Relaxed structures from a DFT study of COOH adsorbed on Ru(0001) precovered with 1.3 (Cp) per nm²

They can include metastable forms and reference structures, such as a clean host or a free molecule. Learned potentials proposed many of the starting structures, and made any amorphous part.

A slab (C11H11O2Ru100), relaxed in rev-vdW-DF2 with the first 50 atoms held:
124
Lattice="13.5531 0 0 -6.7765 11.7373 0 0 0 22.5" pbc="T T F"
Ru 0 1.565 6
Ru 2.711 1.565 6
Ru 5.421 1.565 6
Ru 8.132 1.565 6
Ru 10.842 1.565 6
Ru -1.355 3.912 6
Ru 1.355 3.912 6
Ru 4.066 3.912 6
Ru 6.777 3.912 6
Ru 9.487 3.912 6
Ru -2.711 6.26 6
Ru 0 6.26 6
Ru 2.711 6.26 6
Ru 5.421 6.26 6
Ru 8.132 6.26 6
Ru -4.066 8.607 6
Ru -1.355 8.607 6
Ru 1.355 8.607 6
Ru 4.066 8.607 6
Ru 6.776 8.607 6
Ru -5.421 10.955 6
Ru -2.711 10.955 6
Ru 0 10.955 6
Ru 2.711 10.955 6
Ru 5.421 10.955 6
Ru 1.355 0.782 8.138
Ru 4.066 0.782 8.138
Ru 6.777 0.782 8.138
Ru 9.487 0.782 8.138
Ru 12.198 0.782 8.138
Ru 0 3.13 8.138
Ru 2.711 3.13 8.138
Ru 5.421 3.13 8.138
Ru 8.132 3.13 8.138
Ru 10.843 3.13 8.138
Ru -1.355 5.477 8.138
Ru 1.355 5.477 8.138
Ru 4.066 5.477 8.138
Ru 6.777 5.477 8.138
Ru 9.487 5.477 8.138
Ru -2.711 7.825 8.138
Ru 0 7.825 8.138
Ru 2.711 7.825 8.138
Ru 5.421 7.825 8.138
Ru 8.132 7.825 8.138
Ru -4.066 10.172 8.138
Ru -1.355 10.172 8.138
Ru 1.355 10.172 8.138
Ru 4.066 10.172 8.138
Ru 6.777 10.172 8.138
Ru -4.056 8.592 10.248
Ru 0.001 1.571 10.296
Ru 2.707 1.561 10.272
Ru 5.418 1.567 10.261
Ru 8.135 1.571 10.264
Ru 10.844 1.571 10.251
Ru -1.353 3.916 10.28
Ru 1.353 3.917 10.287
Ru 4.063 3.912 10.274
Ru 6.785 3.922 10.27
Ru 9.493 3.917 10.285
Ru -2.706 6.262 10.275
Ru 0 6.26 10.272
Ru 2.708 6.265 10.282
Ru 5.424 6.261 10.269
Ru 8.131 6.261 10.278
Ru -1.363 8.606 10.279
Ru 1.358 8.603 10.276
Ru 4.063 8.608 10.276
Ru 6.778 8.611 10.27
Ru -5.418 10.955 10.269
Ru -2.709 10.951 10.262
Ru -0.003 10.954 10.282
Ru 2.709 10.954 10.251
Ru 5.42 10.955 10.28
Ru 6.778 0.772 12.34
Ru 9.496 0.787 12.34
Ru 0.019 3.166 12.34
Ru 2.676 3.158 12.326
Ru 5.422 3.164 12.347
Ru 8.163 3.176 12.334
Ru 10.842 3.165 12.335
Ru -1.355 5.479 12.341
Ru 1.356 5.484 12.343
Ru 4.058 5.498 12.329
Ru 6.789 5.521 12.336
Ru 9.49 5.479 12.342
Ru -2.709 7.823 12.344
Ru 0.005 7.828 12.341
Ru 2.706 7.797 12.337
Ru 5.427 7.796 12.332
Ru 8.133 7.802 12.33
Ru -1.352 10.122 12.328
Ru 1.335 10.137 12.329
Ru 6.77 10.133 12.317
Ru 1.376 0.784 12.371
Ru 4.103 0.793 12.396
Ru 12.202 0.79 12.391
Ru -4.088 10.163 12.393
Ru 4.065 10.15 12.414
C -4.638 10.737 14.247
O 1.629 0.147 14.443
C 6.537 2.276 14.426
C 12.139 0.125 14.519
C 4.926 0.576 14.534
C 9.813 0.555 14.458
C 6.374 0.833 14.473
C 11.146 1.159 14.479
C 4.241 1.832 14.532
C 5.237 2.908 14.493
C 4.655 10.566 14.531
C 3.244 10.837 14.495
H 7.465 2.796 14.697
H 11.325 2.184 14.813
H 13.134 0.26 14.942
H 3.22 1.965 14.89
H 5.072 3.886 14.945
H 2.489 10.136 14.858
H 7.084 0.174 14.976
H 8.992 1.024 15.002
H 5.084 9.666 14.973
H -2.26 11.397 14.956
H -4.093 9.146 15.079
O -4.457 10.01 15.372

A slab (C11H11O2Ru100), relaxed in rev-vdW-DF2 with the first 50 atoms held:
124
Lattice="13.5531 0 0 -6.7765 11.7373 0 0 0 22.5" pbc="T T F"
Ru 0 1.565 6
Ru 2.711 1.565 6
Ru 5.421 1.565 6
Ru 8.132 1.565 6
Ru 10.842 1.565 6
Ru -1.355 3.912 6
Ru 1.355 3.912 6
Ru 4.066 3.912 6
Ru 6.777 3.912 6
Ru 9.487 3.912 6
Ru -2.711 6.26 6
Ru 0 6.26 6
Ru 2.711 6.26 6
Ru 5.421 6.26 6
Ru 8.132 6.26 6
Ru -4.066 8.607 6
Ru -1.355 8.607 6
Ru 1.355 8.607 6
Ru 4.066 8.607 6
Ru 6.776 8.607 6
Ru -5.421 10.955 6
Ru -2.711 10.955 6
Ru 0 10.955 6
Ru 2.711 10.955 6
Ru 5.421 10.955 6
Ru 1.355 0.782 8.138
Ru 4.066 0.782 8.138
Ru 6.777 0.782 8.138
Ru 9.487 0.782 8.138
Ru 12.198 0.782 8.138
Ru 0 3.13 8.138
Ru 2.711 3.13 8.138
Ru 5.421 3.13 8.138
Ru 8.132 3.13 8.138
Ru 10.843 3.13 8.138
Ru -1.355 5.477 8.138
Ru 1.355 5.477 8.138
Ru 4.066 5.477 8.138
Ru 6.777 5.477 8.138
Ru 9.487 5.477 8.138
Ru -2.711 7.825 8.138
Ru 0 7.825 8.138
Ru 2.711 7.825 8.138
Ru 5.421 7.825 8.138
Ru 8.132 7.825 8.138
Ru -4.066 10.172 8.138
Ru -1.355 10.172 8.138
Ru 1.355 10.172 8.138
Ru 4.066 10.172 8.138
Ru 6.777 10.172 8.138
Ru -2.694 6.267 10.249
Ru 2.706 10.949 10.241
Ru 0.003 1.562 10.281
Ru 2.708 1.558 10.271
Ru 5.412 1.562 10.259
Ru 8.136 1.566 10.278
Ru 10.847 1.565 10.271
Ru -1.358 3.917 10.271
Ru 1.356 3.916 10.285
Ru 4.063 3.912 10.268
Ru 6.78 3.927 10.275
Ru 9.5 3.917 10.274
Ru 0.002 6.26 10.274
Ru 2.707 6.261 10.283
Ru 5.421 6.26 10.28
Ru 8.14 6.263 10.273
Ru -4.064 8.601 10.28
Ru -1.357 8.607 10.284
Ru 1.355 8.603 10.273
Ru 4.07 8.607 10.277
Ru 6.775 8.607 10.279
Ru -5.42 10.962 10.269
Ru -2.712 10.959 10.269
Ru -0.005 10.955 10.276
Ru 5.419 10.953 10.267
Ru 1.369 0.78 12.332
Ru 6.767 0.769 12.345
Ru 0.018 3.149 12.333
Ru 2.669 3.142 12.326
Ru 5.406 3.144 12.341
Ru 8.161 3.131 12.31
Ru 10.855 3.156 12.331
Ru -1.356 5.473 12.339
Ru 1.349 5.48 12.343
Ru 4.04 5.496 12.329
Ru -2.7 7.834 12.34
Ru 0.011 7.827 12.341
Ru 2.704 7.798 12.334
Ru 5.414 7.813 12.328
Ru 8.141 7.867 12.331
Ru -1.361 10.126 12.325
Ru 1.332 10.134 12.328
Ru -4.08 10.168 12.335
Ru 6.811 10.165 12.329
Ru 4.061 0.778 12.437
Ru 9.508 0.78 12.357
Ru 12.225 0.797 12.427
Ru 6.785 5.504 12.372
Ru 9.477 5.49 12.42
Ru 4.071 10.156 12.375
C 8.663 5.495 14.278
C 6.501 2.266 14.416
O 7.406 5.455 14.448
C 3.113 11.077 14.445
C 6.36 0.821 14.479
C 9.979 0.793 14.476
C 11.418 1.12 14.53
C 5.196 2.886 14.486
C 4.443 10.505 14.495
C 5.39 11.636 14.534
C 4.912 0.545 14.553
C 4.213 1.794 14.55
H 7.416 2.803 14.694
H 2.222 10.522 14.756
H 3.202 1.93 14.937
H 11.794 2.061 14.934
H 5.035 3.864 14.941
H 6.399 11.543 14.937
H 7.087 0.188 14.99
H 9.243 1.4 15.007
H 4.652 9.55 14.979
H -2.268 11.359 14.971
H 10.325 5.569 15.137
O 9.385 5.519 15.416

A slab (C11H11O2Ru100), relaxed in rev-vdW-DF2 with the first 50 atoms held:
124
Lattice="13.5531 0 0 -6.7765 11.7373 0 0 0 22.5" pbc="T T F"
Ru 0 1.565 6
Ru 2.711 1.565 6
Ru 5.421 1.565 6
Ru 8.132 1.565 6
Ru 10.842 1.565 6
Ru -1.355 3.912 6
Ru 1.355 3.912 6
Ru 4.066 3.912 6
Ru 6.777 3.912 6
Ru 9.487 3.912 6
Ru -2.711 6.26 6
Ru 0 6.26 6
Ru 2.711 6.26 6
Ru 5.421 6.26 6
Ru 8.132 6.26 6
Ru -4.066 8.607 6
Ru -1.355 8.607 6
Ru 1.355 8.607 6
Ru 4.066 8.607 6
Ru 6.776 8.607 6
Ru -5.421 10.955 6
Ru -2.711 10.955 6
Ru 0 10.955 6
Ru 2.711 10.955 6
Ru 5.421 10.955 6
Ru 1.355 0.782 8.138
Ru 4.066 0.782 8.138
Ru 6.777 0.782 8.138
Ru 9.487 0.782 8.138
Ru 12.198 0.782 8.138
Ru 0 3.13 8.138
Ru 2.711 3.13 8.138
Ru 5.421 3.13 8.138
Ru 8.132 3.13 8.138
Ru 10.843 3.13 8.138
Ru -1.355 5.477 8.138
Ru 1.355 5.477 8.138
Ru 4.066 5.477 8.138
Ru 6.777 5.477 8.138
Ru 9.487 5.477 8.138
Ru -2.711 7.825 8.138
Ru 0 7.825 8.138
Ru 2.711 7.825 8.138
Ru 5.421 7.825 8.138
Ru 8.132 7.825 8.138
Ru -4.066 10.172 8.138
Ru -1.355 10.172 8.138
Ru 1.355 10.172 8.138
Ru 4.066 10.172 8.138
Ru 6.777 10.172 8.138
Ru -0.006 1.565 10.282
Ru 2.708 1.571 10.251
Ru 5.422 1.567 10.27
Ru 8.133 1.562 10.29
Ru 10.84 1.561 10.277
Ru -1.365 3.922 10.273
Ru 1.348 3.915 10.276
Ru 4.06 3.91 10.282
Ru 6.777 3.914 10.28
Ru 9.49 3.911 10.255
Ru 5.413 6.249 10.281
Ru 8.137 6.249 10.267
Ru -2.697 6.258 10.253
Ru -0.001 6.256 10.266
Ru 2.709 6.256 10.27
Ru -4.065 8.601 10.281
Ru -1.359 8.607 10.282
Ru 1.359 8.606 10.273
Ru 4.057 8.613 10.258
Ru 6.771 8.608 10.278
Ru -5.419 10.96 10.284
Ru -2.709 10.955 10.257
Ru -0.003 10.954 10.285
Ru 2.711 10.956 10.27
Ru 5.418 10.96 10.268
Ru 6.797 0.786 12.335
Ru 9.484 0.793 12.343
Ru 12.162 0.815 12.328
Ru 5.423 3.135 12.33
Ru 8.133 3.088 12.325
Ru 10.847 3.122 12.339
Ru -0.032 3.154 12.332
Ru 2.699 3.164 12.335
Ru 4.05 5.419 12.343
Ru -1.352 5.479 12.345
Ru 1.323 5.454 12.335
Ru -2.688 7.807 12.329
Ru -0.022 7.818 12.332
Ru 5.421 7.83 12.337
Ru 8.146 7.827 12.309
Ru -1.334 10.144 12.332
Ru 1.32 10.203 12.326
Ru 6.779 10.187 12.314
Ru 1.335 0.793 12.399
Ru 4.071 0.786 12.35
Ru 6.783 5.46 12.368
Ru 9.472 5.476 12.413
Ru 2.685 7.826 12.36
Ru -4.068 10.144 12.428
Ru 4.065 10.177 12.438
C 8.665 5.592 14.269
O 7.405 5.63 14.432
C 4.117 7.333 14.429
C 1.384 0.161 14.512
C 3.735 0.485 14.47
C 2.432 1.151 14.471
C 2.931 8.168 14.492
C 5.302 8.165 14.478
C 4.834 9.562 14.54
C -4.739 10.569 14.53
C -3.317 10.778 14.507
C 3.4 9.564 14.551
H 4.125 6.273 14.713
H 2.298 2.181 14.809
H 6.227 7.819 14.944
H -2.594 10.053 14.886
H 0.419 0.352 14.985
H 4.589 0.915 15
H 2.015 7.84 14.987
H -5.203 9.69 14.981
H 2.797 10.371 14.968
H 5.436 10.37 14.956
H -3.23 5.603 15.136
O 9.381 5.645 15.407

A slab (C11H11O2Ru100), relaxed in rev-vdW-DF2 with the first 50 atoms held:
124
Lattice="13.5531 0 0 -6.7765 11.7373 0 0 0 22.5" pbc="T T F"
Ru 0 1.565 6
Ru 2.711 1.565 6
Ru 5.421 1.565 6
Ru 8.132 1.565 6
Ru 10.842 1.565 6
Ru -1.355 3.912 6
Ru 1.355 3.912 6
Ru 4.066 3.912 6
Ru 6.777 3.912 6
Ru 9.487 3.912 6
Ru -2.711 6.26 6
Ru 0 6.26 6
Ru 2.711 6.26 6
Ru 5.421 6.26 6
Ru 8.132 6.26 6
Ru -4.066 8.607 6
Ru -1.355 8.607 6
Ru 1.355 8.607 6
Ru 4.066 8.607 6
Ru 6.776 8.607 6
Ru -5.421 10.955 6
Ru -2.711 10.955 6
Ru 0 10.955 6
Ru 2.711 10.955 6
Ru 5.421 10.955 6
Ru 1.355 0.782 8.138
Ru 4.066 0.782 8.138
Ru 6.777 0.782 8.138
Ru 9.487 0.782 8.138
Ru 12.198 0.782 8.138
Ru 0 3.13 8.138
Ru 2.711 3.13 8.138
Ru 5.421 3.13 8.138
Ru 8.132 3.13 8.138
Ru 10.843 3.13 8.138
Ru -1.355 5.477 8.138
Ru 1.355 5.477 8.138
Ru 4.066 5.477 8.138
Ru 6.777 5.477 8.138
Ru 9.487 5.477 8.138
Ru -2.711 7.825 8.138
Ru 0 7.825 8.138
Ru 2.711 7.825 8.138
Ru 5.421 7.825 8.138
Ru 8.132 7.825 8.138
Ru -4.066 10.172 8.138
Ru -1.355 10.172 8.138
Ru 1.355 10.172 8.138
Ru 4.066 10.172 8.138
Ru 6.777 10.172 8.138
Ru -0.002 1.565 10.262
Ru 2.713 1.566 10.272
Ru 5.429 1.555 10.26
Ru 8.125 1.566 10.269
Ru 10.839 1.571 10.272
Ru -1.366 3.919 10.269
Ru 1.35 3.911 10.284
Ru 4.077 3.909 10.284
Ru 6.78 3.91 10.259
Ru 9.478 3.916 10.287
Ru -2.71 6.264 10.271
Ru -0.007 6.256 10.259
Ru 2.711 6.271 10.287
Ru 5.419 6.26 10.269
Ru 8.131 6.262 10.28
Ru -4.064 8.604 10.281
Ru -1.359 8.603 10.27
Ru 1.35 8.612 10.261
Ru 4.069 8.614 10.269
Ru 6.779 8.604 10.289
Ru -5.42 10.948 10.264
Ru -2.718 10.954 10.279
Ru 0.007 10.95 10.278
Ru 2.714 10.96 10.257
Ru 5.426 10.96 10.287
Ru 4.083 0.754 12.326
Ru 6.775 0.805 12.337
Ru 9.458 0.807 12.329
Ru 2.713 3.122 12.311
Ru 8.137 3.118 12.344
Ru 10.8 3.166 12.331
Ru -1.382 5.495 12.332
Ru 1.318 5.471 12.309
Ru 6.81 5.494 12.327
Ru 9.493 5.478 12.345
Ru -2.727 7.815 12.338
Ru 5.458 7.83 12.332
Ru 8.135 7.825 12.345
Ru 6.788 10.122 12.332
Ru -4.041 10.159 12.339
Ru -1.398 10.188 12.322
Ru 4.093 10.176 12.333
Ru 1.366 0.774 12.417
Ru 12.183 0.774 12.352
Ru -0.001 3.141 12.398
Ru 5.42 3.137 12.422
Ru 4.074 5.469 12.356
Ru -0.009 7.819 12.429
Ru 2.72 7.824 12.356
Ru 1.346 10.193 12.37
C 4.858 3.77 14.267
O 4.196 4.844 14.424
C 2.457 9.18 14.449
C 0.404 0.406 14.515
C 12.569 0.891 14.475
C 1.292 1.532 14.548
C -0.911 2.35 14.483
C 0.468 2.76 14.531
C 0.912 7.424 14.537
C 2.35 7.737 14.492
C 0.172 8.653 14.543
C 1.132 9.773 14.494
H 3.366 9.718 14.741
H 11.81 2.982 14.804
H 0.524 6.486 14.934
H 3.106 7.093 14.945
H -6.105 11.149 14.877
H 11.766 0.364 14.997
H 2.292 1.503 14.98
H 0.803 3.688 14.997
H -0.829 8.755 14.962
H 0.94 10.724 14.995
H 5.64 2.312 15.137
O 5.125 3.102 15.407
